Relaxed surfaces of Ba6SrZrB6O18 (R-3)

Miller indices refer to the conventional cell with roughly a = 12.9 Å, c = 9.6 Å. A slab's termination, or an adsorbate's site, needn't be the most stable one. Unless it was free, the lattice is the bulk crystal's, which may come from another functional.

A (3-2-12) slab (24 B, 24 Ba, 72 O, 4 Sr and 4 Zr atoms), relaxed in r2SCAN with the first 54 atoms held:
128
Lattice="9.8672 0 0 3.6058 14.8993 0 0 0 28.3626" pbc="T T F"
Ba 6.553 10.641 11.933
B 8.028 1.834 12.031
O 4.802 8.389 12.024
O 7.133 7.821 12.071
O 7.747 0.506 12.196
O 3.771 1.569 12.241
O 6.105 13.356 12.307
Ba 8.87 14.171 12.345
Ba 3.192 5.856 12.54
Sr 1.328 2.067 12.589
B 5.873 7.646 12.575
Zr 3.131 9.516 12.589
B 10.256 11.386 12.603
Ba 12.937 13.177 12.637
Ba 7.259 4.862 12.832
O 8.751 2.564 12.936
O 10.024 5.676 12.87
O 4.776 3.627 12.981
B 4.495 2.299 13.146
O 8.996 11.211 13.106
Ba 9.576 8.391 13.244
O 11.327 10.644 13.153
B 5.948 14.039 13.482
O 5.579 6.741 13.558
O 4.821 14.754 13.787
O 4.23 10.722 13.9
O 2.573 8.171 14.092
O 5.016 1.618 14.271
O 6.965 13.966 14.462
O 6.374 9.933 14.576
O 2.01 3.048 14.805
B 5.247 10.649 14.881
Ba 7.881 1.397 15.118
B 3.094 7.49 15.217
O 9.735 14.044 15.21
O 12.066 13.476 15.257
O 2.813 6.162 15.381
O 8.705 7.225 15.426
O 7.432 4.112 15.493
Ba 10.197 4.927 15.531
Ba 8.125 11.511 15.726
Zr 4.458 0.272 15.774
B 1.716 2.142 15.788
Ba 4.397 3.933 15.822
Sr 6.261 7.722 15.774
B 10.806 13.302 15.76
Ba 12.193 10.517 16.017
O 3.818 8.219 16.122
O 5.09 11.332 16.056
O 9.71 9.282 16.167
O 2.788 1.4 16.338
O 10.324 1.967 16.291
B 9.428 7.954 16.331
Ba 4.642 14.046 16.43
O 8.721 5.2 8.028
O 9.89 13.367 8.082
O 6.817 2.471 8.358
O 5.579 6.834 8.652
O 6.322 9.751 8.737
Ba 1.35 4.92 8.79
B 9.1 14.05 8.77
B 6.95 10.809 8.927
O 9.744 2.649 8.958
O 2.695 10.883 8.975
O 2.209 2.05 9.171
Zr 7.955 3.835 9.173
O 11.033 7.611 9.192
Ba 3.777 8.428 9.153
Ba 8.112 0.493 9.326
Ba 8.018 7.251 9.343
O 7.583 11.834 9.322
Sr 10.285 11.215 9.375
B 0.907 1.944 9.547
B 5.265 5.788 9.455
O 8.474 14.77 9.597
O 3.964 5.506 9.833
Ba 5.804 14.212 9.752
B 3.357 11.58 9.931
O 3.586 12.925 9.921
Ba 4.684 2.812 9.991
O 6.309 4.993 9.974
B 10.82 8.368 10.289
O 0.537 0.982 10.496
O 9.701 9.148 10.488
O 9.115 5.065 10.746
O 7.438 2.49 10.963
O 3.796 10.848 11.086
O 11.822 8.405 11.301
O 1.415 4.28 11.379
O 10.523 12.255 11.567
B 10.132 4.99 11.684
B 7.324 4.799 16.679
O 10.539 12.433 16.795
O 6.174 5.509 16.983
O 5.635 1.384 17.062
O 7.399 13.84 17.276
O 10.019 7.298 17.399
O 8.342 4.724 17.617
O 7.755 0.641 17.875
O 7.052 8.807 17.866
B 6.637 1.421 18.074
O 1.28 4.796 18.388
Ba 2.905 6.976 18.372
O 7.609 11.763 18.441
B 7.838 13.108 18.431
O 3.625 4.283 18.529
Ba 5.391 10.475 18.61
B 6.682 7.845 18.815
O 2.721 9.918 18.766
B 2.324 4.001 18.908
Ba 9.438 2.538 19.019
Ba 9.345 9.295 19.037
O 3.612 12.854 19.041
Sr 10.777 13.473 18.987
Ba 3.812 1.36 19.21
O 6.423 2.177 19.171
Zr 9.501 5.953 19.189
O 5.381 7.738 19.191
O 7.713 7.14 19.404
O 8.5 13.805 19.388
B 4.245 13.879 19.435
O 1.267 0.038 19.626
Ba 6.239 4.869 19.573
B 11.962 10.637 19.593
O 2.01 2.955 19.711
O 10.639 7.317 20.004
O 8.735 4.588 20.335
O 11.172 11.321 20.28

A (3-2-12) slab (24 B, 24 Ba, 72 O, 4 Sr and 4 Zr atoms), relaxed in r2SCAN with the first 56 atoms held:
128
Lattice="9.8672 0 0 3.6058 14.8993 0 0 0 29.104" pbc="T T F"
B 5.247 10.649 12.066
Ba 7.881 1.397 12.304
B 3.094 7.49 12.402
O 12.066 13.476 12.442
O 9.735 14.044 12.395
O 2.813 6.162 12.567
O 8.705 7.225 12.611
O 7.432 4.112 12.678
Ba 10.197 4.927 12.716
Ba 8.125 11.511 12.911
B 10.806 13.302 12.945
Zr 4.458 0.272 12.959
B 1.716 2.142 12.973
Ba 4.397 3.933 13.008
Sr 6.261 7.722 12.959
Ba 12.193 10.517 13.203
O 5.09 11.332 13.241
O 3.818 8.219 13.307
O 9.71 9.282 13.352
O 2.788 1.4 13.524
O 10.324 1.967 13.477
B 9.428 7.954 13.516
Ba 4.642 14.046 13.615
B 7.276 4.795 13.852
O 10.513 12.396 13.929
O 6.149 5.51 14.158
O 5.557 1.478 14.271
O 7.506 13.826 14.462
O 9.95 7.273 14.642
O 8.293 4.722 14.833
O 7.701 0.689 14.946
O 6.944 8.703 15.175
B 6.575 1.405 15.252
Ba 2.947 7.053 15.489
O 3.527 4.232 15.627
O 1.196 4.8 15.58
B 8.028 13.145 15.588
O 7.747 11.817 15.752
O 3.771 12.88 15.797
O 2.499 9.768 15.863
Ba 5.264 10.582 15.901
Ba 9.453 2.267 16.096
B 2.267 4.058 16.131
Zr 9.392 5.928 16.145
Sr 11.195 13.377 16.145
B 6.65 7.798 16.159
Ba 9.331 9.588 16.193
Ba 3.653 1.273 16.388
O 6.418 2.088 16.426
O 1.17 0.038 16.537
O 8.751 13.875 16.493
O 7.721 7.055 16.709
O 5.39 7.623 16.662
B 4.495 13.609 16.702
Ba 5.97 4.802 16.8
B 12.209 10.45 17.038
O 6.845 1.777 8.372
O 9 5.639 8.505
O 4.907 9.683 8.519
O 1.143 4.219 8.567
Ba 6.994 4.24 8.853
O 6.83 8.256 8.881
B 5.519 8.439 8.887
Ba 7.114 10.992 9.03
O 10.24 12.326 9.006
B 10.13 5.135 9.072
B 7.823 1.502 9.283
Ba 8.966 14.663 9.279
O 3.657 1.849 9.433
O 4.535 7.611 9.445
O 11.596 10.387 9.412
B 10.33 11.102 9.547
O 6.229 13.286 9.502
Sr 1.245 2.084 9.748
O 7.902 0.234 9.831
O 8.629 2.488 9.834
Ba 3.054 5.433 9.763
Zr 3.371 9.381 9.876
Ba 12.816 13.107 9.866
Ba 9.141 7.837 10.087
O 9.337 10.484 10.248
O 10.499 5.709 10.32
B 4.451 2.414 10.36
O 4.831 3.738 10.385
B 5.98 13.979 10.65
O 4.811 14.662 10.88
O 4.127 10.722 11.155
O 2.564 8.2 11.298
O 4.969 1.587 11.411
O 6.339 9.952 11.672
O 6.939 13.932 11.691
O 1.995 3.022 11.955
O 1.988 3.178 17.149
O 10.517 7.167 17.413
O 11.117 11.147 17.432
O 8.881 4.613 17.693
O 5.025 12.899 17.806
O 3.462 10.377 17.949
O 2.778 6.438 18.224
B 11.476 7.12 18.454
O 9.019 2.462 18.719
B 9.4 3.786 18.744
O 3.351 0.491 18.784
O 8.119 10.615 18.856
Ba 8.315 13.263 19.017
Ba 4.641 7.993 19.238
Zr 4.218 11.719 19.228
Ba 0.929 0.767 19.341
O 5.221 3.712 19.27
O 5.949 5.966 19.272
Sr 2.739 4.116 19.356
O 11.227 7.814 19.602
B 7.127 9.997 19.557
O 10.193 4.351 19.671
O 5.86 10.712 19.692
O 12.922 13.489 19.659
B 6.028 4.698 19.821
Ba 8.491 6.436 19.825
B 3.721 1.064 20.032
O 7.216 8.773 20.098
Ba 10.343 10.107 20.074
B 11.938 12.66 20.217
O 10.626 12.843 20.223
Ba 6.856 1.96 20.251
O 2.841 1.981 20.537
O 4.85 0.561 20.599
O 12.549 11.417 20.585
O 7.005 4.423 20.732

A (3-2-12) slab (36 B, 36 Ba, 108 O, 6 Sr and 6 Zr atoms), relaxed in r2SCAN with the first 64 atoms held:
192
Lattice="9.8672 0 0 3.6058 14.8993 0 0 0 34.7337" pbc="T T F"
O 5.016 1.618 14.271
O 6.965 13.966 14.462
O 6.374 9.933 14.576
O 2.01 3.048 14.805
B 5.247 10.649 14.881
Ba 7.881 1.397 15.118
B 3.094 7.49 15.217
O 9.735 14.044 15.21
O 12.066 13.476 15.257
O 2.813 6.162 15.381
O 8.705 7.225 15.426
O 7.432 4.112 15.493
Ba 10.197 4.927 15.531
Ba 8.125 11.511 15.726
Zr 4.458 0.272 15.774
B 1.716 2.142 15.788
Ba 4.397 3.933 15.822
Sr 6.261 7.722 15.774
B 10.806 13.302 15.76
Ba 12.193 10.517 16.017
O 3.818 8.219 16.122
O 5.09 11.332 16.056
O 9.71 9.282 16.167
O 2.788 1.4 16.338
O 10.324 1.967 16.291
B 9.428 7.954 16.331
Ba 4.642 14.046 16.43
B 7.276 4.795 16.667
O 10.513 12.396 16.744
O 6.149 5.51 16.973
O 5.557 1.478 17.086
O 7.506 13.826 17.277
O 9.95 7.273 17.457
O 8.293 4.722 17.648
O 7.701 0.689 17.761
O 6.944 8.703 17.99
B 6.575 1.405 18.066
Ba 2.947 7.053 18.304
O 3.527 4.232 18.442
O 1.196 4.8 18.395
B 8.028 13.145 18.402
O 7.747 11.817 18.567
O 3.771 12.88 18.612
O 2.499 9.768 18.678
Ba 5.264 10.582 18.716
Ba 9.453 2.267 18.911
B 2.267 4.058 18.946
Zr 9.392 5.928 18.96
B 6.65 7.798 18.974
Ba 9.331 9.588 19.008
Sr 11.195 13.377 18.96
Ba 3.653 1.273 19.203
O 6.418 2.088 19.241
O 8.751 13.875 19.307
O 1.17 0.038 19.352
O 7.721 7.055 19.524
O 5.39 7.623 19.477
B 4.495 13.609 19.517
Ba 5.97 4.802 19.615
O 1.973 3.152 19.929
B 12.209 10.45 19.853
O 11.083 11.166 20.158
O 10.491 7.133 20.271
O 8.834 4.582 20.463
O 8.714 5.168 8.046
O 9.904 13.36 8.089
O 6.838 2.435 8.396
O 5.553 6.789 8.657
O 6.323 9.697 8.736
Ba 1.358 4.9 8.783
B 9.12 14.034 8.793
B 6.926 10.771 8.929
O 9.735 2.639 9.02
O 2.673 10.881 8.951
O 2.202 2.058 9.195
Zr 7.959 3.812 9.197
O 11.049 7.572 9.178
Ba 3.784 8.443 9.158
Ba 7.993 7.251 9.316
Sr 10.247 11.179 9.337
O 7.552 11.813 9.284
Ba 8.131 0.443 9.373
B 5.249 5.747 9.465
B 0.909 1.927 9.588
O 8.501 14.756 9.622
O 3.953 5.443 9.839
Ba 5.847 14.176 9.82
B 3.337 11.576 9.91
O 3.578 12.921 9.902
Ba 4.683 2.752 9.952
O 6.306 4.965 9.995
B 10.823 8.329 10.275
O 0.552 0.966 10.536
O 9.696 9.097 10.464
O 9.086 5.096 10.798
O 7.406 2.487 11.05
O 3.775 10.834 11.059
O 11.812 8.368 11.297
O 1.388 4.299 11.386
O 10.471 12.235 11.488
B 10.12 5.014 11.715
O 4.767 8.374 11.996
Ba 6.534 10.609 12.032
B 8.008 1.811 12.088
O 7.115 7.921 12.054
O 7.739 0.453 12.246
O 3.852 1.505 12.189
O 6.181 13.327 12.291
Ba 3.178 5.824 12.498
B 5.868 7.651 12.546
B 10.222 11.371 12.534
Ba 8.94 14.189 12.478
Sr 1.359 2.119 12.602
Zr 3.12 9.517 12.571
Ba 12.915 13.2 12.601
Ba 7.238 4.768 12.743
O 10.041 5.686 12.921
O 8.795 2.492 12.99
O 4.69 3.619 12.989
B 4.497 2.278 13.121
O 11.317 10.685 13.092
O 8.977 11.228 13.081
Ba 9.555 8.321 13.199
O 5.601 6.736 13.519
B 5.972 14.023 13.462
O 4.839 14.722 13.733
O 4.243 10.724 13.888
O 2.582 8.187 14.09
O 5.007 12.913 20.643
O 3.346 10.375 20.846
O 2.751 6.377 21.001
O 11.855 14.363 21.215
B 11.484 7.076 21.271
Ba 7.902 12.778 21.535
B 9.354 3.921 21.613
O 6.139 10.414 21.642
O 9.161 2.581 21.744
O 5.055 3.707 21.744
O 8.48 9.871 21.653
O 3.81 0.514 21.812
Ba 6.613 1.432 21.991
Sr 2.624 4.081 22.132
Ba 4.542 7.899 22.133
Ba 0.805 0.376 22.236
B 7.234 9.728 22.199
Zr 4.469 11.583 22.162
B 11.589 13.448 22.188
Ba 8.516 6.91 22.255
O 11.276 7.773 22.443
O 9.998 4.695 22.545
O 6.111 5.747 22.488
B 5.842 4.389 22.645
Ba 10.922 10.49 22.701
O 12.689 12.726 22.738
O 10.341 13.178 22.679
B 3.73 1.185 23.019
O 6.985 8.864 23.246
O 2.595 1.901 23.348
O 5.644 12.731 23.437
O 6.444 3.713 23.684
O 3.814 10.265 23.675
O 4.764 1.104 23.936
O 3.431 5.234 24.198
O 7.761 12.002 24.269
B 6.634 12.77 24.459
O 7.545 1.234 24.739
Ba 9.167 3.448 24.781
O 4.012 8.178 24.832
B 4.252 9.523 24.823
O 9.898 0.757 24.895
Ba 1.742 6.923 24.914
B 3.074 4.273 25.146
O 8.956 6.343 25.112
B 8.602 0.453 25.269
Ba 5.72 5.757 25.361
O 9.905 9.286 25.45
Sr 7.209 9.92 25.396
Ba 9.463 13.848 25.417
Zr 5.891 2.388 25.537
O 1.781 4.142 25.538
Ba 3.805 12.656 25.575
O 6.407 13.527 25.555
O 4.116 3.561 25.713
O 4.916 10.218 25.782
B 10.53 10.328 25.804
B 8.337 7.065 25.941
Ba 2.625 1.3 25.95
O 11.133 11.402 25.998
O 11.903 14.31 26.076
O 7.013 3.764 26.338
O 7.552 7.739 26.645
O 5.137 1.032 26.688
